Relaxed structures: I4/mmm La2O2Te(101) on F-43m GaAs(111)A

4 cells of La2O2Te(101) on 8 of GaAs(111)A, with [010] along [10-1]; the film is strained by +1.0% and −2.9% in the plane and +0.7% along its normal. The learned potential PET-MAD placed the film on the substrate, for up to three pairs of terminations. DFT then relaxed up to 6 Å on each side of the interface, with the rest of the substrate held and the rest of the film rigid, and the same atoms of each slab alone.

The interface (56 As, 56 Ga, 40 La, 40 O and 20 Te atoms), relaxed in r2SCAN+rVV10:
212
Lattice="7.9899 0 0 0 13.8389 0 0 0 56" pbc="T T F"
Ga 7.988 0.003 7.324
Ga 3.993 6.923 7.324
As 3.997 2.301 8.189
As 0.002 9.221 8.189
As 7.989 2.205 8.614
As 2.09 5.814 8.61
As 5.909 5.815 8.603
As 3.994 9.125 8.614
As 1.914 12.734 8.603
As 6.084 12.733 8.61
Ga 3.997 0.145 9.271
Ga 2.13 3.381 9.266
Ga 5.86 3.386 9.271
Ga 0.002 7.064 9.271
Ga 1.865 10.306 9.271
Ga 6.125 10.3 9.266
Ga 0.009 -0.001 9.832
Ga 4.004 6.918 9.832
As 1.994 3.462 11.796
As 5.996 3.461 11.799
As 0.001 6.913 11.798
As 2.001 10.381 11.799
As 5.989 10.381 11.796
As 3.996 13.832 11.798
As -0.001 -0.001 12.135
As 3.994 6.918 12.135
Ga 1.998 1.153 12.688
Ga 5.992 1.153 12.688
Ga 0 4.613 12.688
Ga 3.995 4.613 12.688
Ga 1.998 8.073 12.688
Ga 5.992 8.073 12.688
Ga 0 11.532 12.688
Ga 3.995 11.532 12.688
As 1.998 1.153 15.134
As 5.992 1.153 15.134
As 0 4.613 15.134
As 3.995 4.613 15.134
As 1.998 8.073 15.134
As 5.992 8.073 15.134
As 0 11.532 15.134
As 3.995 11.532 15.134
Ga 0 2.307 15.95
Ga 3.995 2.307 15.95
Ga 1.998 5.766 15.95
Ga 5.992 5.766 15.95
Ga 0 9.226 15.95
Ga 3.995 9.226 15.95
Ga 1.998 12.686 15.95
Ga 5.992 12.686 15.95
As 0 2.307 18.396
As 3.995 2.307 18.396
As 1.998 5.766 18.396
As 5.992 5.766 18.396
As 0 9.226 18.396
As 3.995 9.226 18.396
As 1.998 12.686 18.396
As 5.992 12.686 18.396
Ga 0 0 19.212
Ga 3.995 0 19.212
Ga 1.998 3.46 19.212
Ga 5.992 3.46 19.212
Ga 0 6.919 19.212
Ga 3.995 6.919 19.212
Ga 1.998 10.379 19.212
Ga 5.992 10.379 19.212
As 0 0 21.658
As 3.995 0 21.658
As 1.998 3.46 21.658
As 5.992 3.46 21.658
As 0 6.919 21.658
As 3.995 6.919 21.658
As 1.998 10.379 21.658
As 5.992 10.379 21.658
Ga 1.998 1.153 22.473
Ga 5.992 1.153 22.473
Ga 0 4.613 22.473
Ga 3.995 4.613 22.473
Ga 1.998 8.073 22.473
Ga 5.992 8.073 22.473
Ga 0 11.532 22.473
Ga 3.995 11.532 22.473
As 1.951 1.153 24.928
As 5.975 1.153 24.924
As 3.907 4.602 24.902
As 7.943 4.619 24.923
As 2.048 8.072 24.928
As 6.013 8.073 24.924
As 0.093 11.52 24.902
As 4.045 11.538 24.923
Ga 3.95 2.297 25.721
Ga 5.907 5.742 25.685
Ga 0.049 9.215 25.721
Ga 6.082 12.661 25.681
Ga 7.945 2.328 25.779
Ga 1.925 5.777 25.789
Ga 4.043 9.247 25.78
Ga 2.074 12.698 25.79
As 5.418 5.848 28.074
As 6.576 12.766 28.069
As 3.946 2.221 28.184
As 7.925 2.321 28.24
As 2.028 5.974 28.246
As 0.056 9.139 28.184
As 4.064 9.24 28.241
As 1.976 12.898 28.248
Ga 7.637 6.405 28.694
Ga 4.36 13.327 28.692
Ga 5.861 3.599 28.831
Ga 1.867 3.656 28.798
Ga 6.131 10.519 28.827
Ga 2.134 10.578 28.793
La 6.846 0.727 30.59
La 5.164 7.657 30.592
La 2.682 0.977 30.737
O 7.333 6.655 30.66
La 1.34 7.894 30.732
O 4.673 13.574 30.659
O 3.196 6.733 31.114
O 0.826 13.653 31.118
Te 5.209 3.446 31.711
Te 6.8 10.37 31.709
Te 1.162 3.539 31.812
Te 2.856 10.455 31.815
O 2.927 0.248 32.938
O 6.809 0.192 32.898
O 5.202 7.113 32.897
O 1.095 7.167 32.934
La 3.147 5.929 33.215
La 7.163 5.941 33.162
La 0.875 12.848 33.218
La 4.848 12.859 33.164
La 2.959 1.985 34.517
La 6.937 1.956 34.476
La 1.065 8.903 34.515
La 5.075 8.877 34.476
O 0.951 0.799 34.849
O 3.072 7.717 34.848
O 4.95 0.783 34.861
O 7.063 7.703 34.86
Te 1.013 4.557 35.822
Te 5.008 4.557 35.822
Te 3.011 11.476 35.822
Te 7.006 11.476 35.822
O 3.01 1.424 36.805
O 7.005 1.424 36.805
O 1.013 8.344 36.805
O 5.008 8.344 36.805
La 1.013 0.246 37.175
La 5.008 0.246 37.175
La 3.01 7.166 37.175
La 7.005 7.166 37.175
La 3.01 3.195 38.419
La 7.005 3.195 38.419
La 1.013 10.114 38.419
La 5.008 10.114 38.419
O 1.013 2.017 38.79
O 5.008 2.017 38.79
O 3.01 8.936 38.79
O 7.005 8.936 38.79
Te 1.013 5.804 39.772
Te 5.008 5.804 39.772
Te 3.011 12.723 39.772
Te 7.006 12.723 39.772
O 3.01 2.671 40.755
O 7.005 2.671 40.755
O 1.013 9.591 40.755
O 5.008 9.591 40.755
La 1.013 1.493 41.125
La 5.008 1.493 41.125
La 3.01 8.413 41.125
La 7.005 8.413 41.125
La 3.01 4.442 42.369
La 7.005 4.442 42.369
La 1.013 11.361 42.369
La 5.008 11.361 42.369
O 1.013 3.264 42.739
O 5.008 3.264 42.739
O 3.01 10.183 42.739
O 7.005 10.183 42.739
Te 3.011 0.131 43.722
Te 7.006 0.131 43.722
Te 1.013 7.051 43.722
Te 5.008 7.051 43.722
O 3.01 3.918 44.695
O 7.005 3.918 44.695
O 1.013 10.838 44.695
O 5.008 10.838 44.695
La 1.013 2.689 45.009
La 5.008 2.689 45.009
La 3.01 9.608 45.009
La 7.005 9.608 45.009
La 3.01 5.651 46.384
La 7.005 5.651 46.384
La 1.013 12.571 46.384
La 5.008 12.571 46.384
O 1.013 4.443 46.654
O 5.008 4.443 46.654
O 3.011 11.363 46.654
O 7.006 11.363 46.654
Te 3.011 1.256 47.661
Te 7.006 1.256 47.661
Te 1.014 8.176 47.661
Te 5.008 8.176 47.661
O 3.01 4.753 48.643
O 7.005 4.753 48.643
O 1.013 11.673 48.643
O 5.008 11.673 48.643
La 1.013 3.701 48.764
La 5.008 3.701 48.764
La 3.011 10.62 48.764
La 7.006 10.62 48.764

The strained slab of I4/mmm La2O2Te(101) alone (40 La, 40 O and 20 Te atoms), relaxed in r2SCAN+rVV10:
100
Lattice="7.9899 0 0 0 13.8389 0 0 0 32" pbc="T T F"
La 3.019 0.972 6.986
La 7.014 0.972 6.987
La 1.022 7.892 6.986
La 5.016 7.892 6.986
O 3.019 6.837 7.086
O 7.014 6.837 7.086
O 1.022 13.756 7.086
O 5.017 13.756 7.086
Te 1.022 3.384 8.124
Te 5.017 3.384 8.124
Te 3.019 10.303 8.124
Te 7.014 10.303 8.124
O 3.019 0.215 9.091
O 7.014 0.215 9.091
O 1.022 7.134 9.091
O 5.016 7.134 9.091
La 3.019 5.926 9.355
La 7.014 5.926 9.355
La 1.022 12.845 9.355
La 5.016 12.845 9.356
La 3.018 1.969 10.742
La 7.013 1.969 10.742
La 1.02 8.889 10.742
La 5.016 8.889 10.742
O 1.021 0.738 11.065
O 5.016 0.738 11.065
O 3.018 7.657 11.065
O 7.013 7.657 11.065
Te 1.021 4.535 12.049
Te 5.016 4.535 12.049
Te 3.018 11.454 12.049
Te 7.013 11.454 12.049
O 3.018 1.403 13.032
O 7.013 1.403 13.032
O 1.02 8.322 13.032
O 5.015 8.322 13.032
La 1.02 0.224 13.402
La 5.015 0.224 13.402
La 3.018 7.144 13.402
La 7.013 7.144 13.402
La 3.018 3.173 14.646
La 7.013 3.173 14.646
La 1.02 10.093 14.646
La 5.015 10.093 14.646
O 1.02 1.995 15.016
O 5.015 1.995 15.016
O 3.018 8.915 15.016
O 7.013 8.915 15.016
Te 1.021 5.782 15.999
Te 5.016 5.782 15.999
Te 3.018 12.701 15.999
Te 7.013 12.701 15.999
O 3.018 2.65 16.982
O 7.013 2.65 16.982
O 1.02 9.569 16.982
O 5.015 9.569 16.982
La 1.02 1.471 17.352
La 5.015 1.471 17.352
La 3.018 8.391 17.352
La 7.013 8.391 17.352
La 3.018 4.42 18.596
La 7.013 4.42 18.596
La 1.02 11.34 18.596
La 5.015 11.34 18.596
O 1.02 3.242 18.966
O 5.015 3.242 18.966
O 3.018 10.162 18.966
O 7.013 10.162 18.966
Te 3.018 0.109 19.949
Te 7.013 0.109 19.949
Te 1.021 7.029 19.949
Te 5.016 7.029 19.949
O 3.018 3.896 20.922
O 7.013 3.896 20.922
O 1.02 10.816 20.922
O 5.015 10.816 20.922
La 1.02 2.667 21.236
La 5.015 2.667 21.236
La 3.018 9.586 21.236
La 7.013 9.586 21.236
La 3.018 5.63 22.611
La 7.013 5.63 22.611
La 1.02 12.549 22.611
La 5.015 12.549 22.611
O 1.021 4.421 22.881
O 5.016 4.421 22.881
O 3.018 11.341 22.881
O 7.013 11.341 22.881
Te 3.019 1.234 23.888
Te 7.014 1.234 23.888
Te 1.021 8.154 23.888
Te 5.016 8.154 23.888
O 3.018 4.731 24.87
O 7.013 4.731 24.87
O 1.02 11.651 24.87
O 5.015 11.651 24.87
La 1.021 3.679 24.991
La 5.016 3.679 24.991
La 3.018 10.598 24.991
La 7.013 10.598 24.991

The interface (56 As, 56 Ga, 40 La, 40 O and 20 Te atoms), relaxed in r2SCAN+rVV10:
212
Lattice="7.9899 0 0 0 13.8389 0 0 0 57.6" pbc="T T F"
As 4.051 2.331 7.124
As 7.944 2.33 7.126
As 5.997 5.704 7.121
As 3.949 9.249 7.126
As 0.056 9.25 7.124
As 2.002 12.624 7.121
Ga 0.418 0.232 8.222
Ga 3.59 0.231 8.219
Ga 2.004 2.982 8.219
Ga 5.997 3.459 8.201
Ga 4.413 7.151 8.222
Ga 7.585 7.151 8.219
Ga 5.999 9.901 8.219
Ga 2.002 10.379 8.201
As 2 3.481 10.629
As 0.018 6.909 10.632
As 3.98 6.908 10.632
As 5.995 10.4 10.629
As 4.013 13.829 10.632
As 7.974 13.827 10.632
As 5.994 3.458 10.654
As 1.999 10.378 10.654
Ga 1.998 1.155 11.456
Ga 5.993 1.17 11.453
Ga 4.011 4.605 11.453
Ga 7.975 4.605 11.453
Ga 1.998 8.089 11.453
Ga 5.993 8.075 11.456
Ga 0.016 11.524 11.453
Ga 3.98 11.525 11.453
As 1.998 1.153 13.91
As 5.992 1.153 13.91
As 0 4.613 13.91
As 3.995 4.613 13.91
As 1.998 8.073 13.91
As 5.992 8.073 13.91
As 0 11.532 13.91
As 3.995 11.532 13.91
Ga 0 2.307 14.726
Ga 3.995 2.307 14.726
Ga 1.998 5.766 14.726
Ga 5.992 5.766 14.726
Ga 0 9.226 14.726
Ga 3.995 9.226 14.726
Ga 1.998 12.686 14.726
Ga 5.992 12.686 14.726
As 0 2.307 17.172
As 3.995 2.307 17.172
As 1.998 5.766 17.172
As 5.992 5.766 17.172
As 0 9.226 17.172
As 3.995 9.226 17.172
As 1.998 12.686 17.172
As 5.992 12.686 17.172
Ga 0 0 17.988
Ga 3.995 0 17.988
Ga 1.998 3.46 17.988
Ga 5.992 3.46 17.988
Ga 0 6.919 17.988
Ga 3.995 6.919 17.988
Ga 1.998 10.379 17.988
Ga 5.992 10.379 17.988
As 0 0 20.434
As 3.995 0 20.434
As 1.998 3.46 20.434
As 5.992 3.46 20.434
As 0 6.919 20.434
As 3.995 6.919 20.434
As 1.998 10.379 20.434
As 5.992 10.379 20.434
Ga 1.998 1.153 21.25
Ga 5.992 1.153 21.25
Ga 0 4.613 21.25
Ga 3.995 4.613 21.25
Ga 1.998 8.073 21.25
Ga 5.992 8.073 21.25
Ga 0 11.532 21.25
Ga 3.995 11.532 21.25
As 1.998 1.153 23.696
As 5.992 1.153 23.696
As 0 4.613 23.696
As 3.995 4.613 23.696
As 1.998 8.073 23.696
As 5.992 8.073 23.696
As 0 11.532 23.696
As 3.995 11.532 23.696
Ga 7.983 2.315 24.331
Ga 4.006 9.235 24.418
Ga 7.981 9.232 24.432
Ga 3.989 2.318 24.526
Ga 1.996 5.719 24.55
Ga 1.992 12.659 24.593
Ga 6.015 12.699 24.563
Ga 5.992 5.785 24.669
As 7.909 2.309 26.683
As 4.018 9.206 26.836
As 0.026 9.203 26.86
As 3.871 2.328 27.038
As 2.003 5.537 27.008
As 1.977 12.532 27.135
Ga 6.017 10.419 27.235
As 6.205 12.802 27.151
Ga 5.966 3.522 27.356
As 6.01 5.939 27.351
Ga 4.015 13.782 27.404
Ga 3.723 7.01 27.947
Ga 2.033 10.072 27.94
Ga 0.308 0.312 28.034
Ga 1.717 3.224 28.037
Ga 0.346 7.034 27.986
As 2.083 8.12 29.583
As 1.038 1.716 29.86
La 6.949 2.237 32.425
La 4.856 9.089 32.448
La 2.911 2.196 32.457
La 0.893 9.087 32.459
O 4.918 3.235 32.588
O 6.866 10.121 32.578
O 2.889 10.16 32.648
O 0.936 3.294 32.719
Te 6.884 6.646 33.601
Te 0.899 13.572 33.648
Te 4.914 13.573 33.586
Te 2.898 6.653 33.669
O 2.928 2.889 34.637
O 6.901 2.893 34.621
O 0.886 9.82 34.624
O 4.891 9.795 34.595
La 0.919 4.098 34.912
La 4.914 4.08 34.879
La 2.892 11.01 34.881
La 6.88 10.999 34.865
La 2.91 1.143 36.26
La 6.902 1.145 36.253
La 0.899 8.067 36.259
La 4.894 8.057 36.259
O 0.91 2.354 36.601
O 4.908 2.358 36.599
O 2.9 9.283 36.591
O 6.887 9.283 36.588
Te 2.903 5.485 37.574
Te 6.898 5.485 37.574
Te 0.906 12.405 37.574
Te 4.9 12.405 37.574
O 2.903 1.698 38.556
O 6.898 1.698 38.556
O 0.905 8.617 38.556
O 4.9 8.617 38.556
La 0.905 2.876 38.927
La 4.9 2.876 38.927
La 2.903 9.796 38.927
La 6.898 9.796 38.927
La 0.905 6.847 40.171
La 4.9 6.847 40.171
La 2.903 13.766 40.171
La 6.897 13.766 40.171
O 0.905 1.106 40.541
O 4.9 1.106 40.541
O 2.903 8.025 40.541
O 6.898 8.025 40.541
Te 2.903 4.238 41.523
Te 6.898 4.238 41.523
Te 0.906 11.158 41.523
Te 4.9 11.158 41.523
O 2.903 0.451 42.506
O 6.898 0.451 42.506
O 0.905 7.371 42.506
O 4.9 7.371 42.506
La 0.905 1.629 42.877
La 4.9 1.629 42.877
La 2.903 8.549 42.877
La 6.898 8.549 42.877
La 0.905 5.6 44.12
La 4.9 5.6 44.12
La 2.903 12.519 44.12
La 6.897 12.519 44.12
O 2.903 6.778 44.491
O 6.898 6.778 44.491
O 0.905 13.697 44.491
O 4.9 13.697 44.491
Te 2.903 2.991 45.473
Te 6.898 2.991 45.473
Te 0.906 9.911 45.473
Te 4.9 9.911 45.473
O 0.905 6.124 46.446
O 4.9 6.124 46.446
O 2.903 13.043 46.446
O 6.898 13.043 46.446
La 0.905 0.434 46.761
La 4.9 0.434 46.761
La 2.903 7.353 46.761
La 6.898 7.353 46.761
La 0.905 4.391 48.136
La 4.9 4.391 48.136
La 2.903 11.31 48.136
La 6.898 11.31 48.136
O 2.903 5.599 48.406
O 6.898 5.599 48.406
O 0.906 12.518 48.406
O 4.901 12.518 48.406
Te 2.903 1.866 49.412
Te 6.898 1.866 49.412
Te 0.906 8.786 49.412
Te 4.901 8.786 49.412
O 0.905 5.289 50.395
O 4.9 5.289 50.395
O 2.903 12.208 50.395
O 6.898 12.208 50.395
La 2.903 6.341 50.515
La 6.898 6.341 50.515
La 0.906 13.261 50.515
La 4.901 13.261 50.515
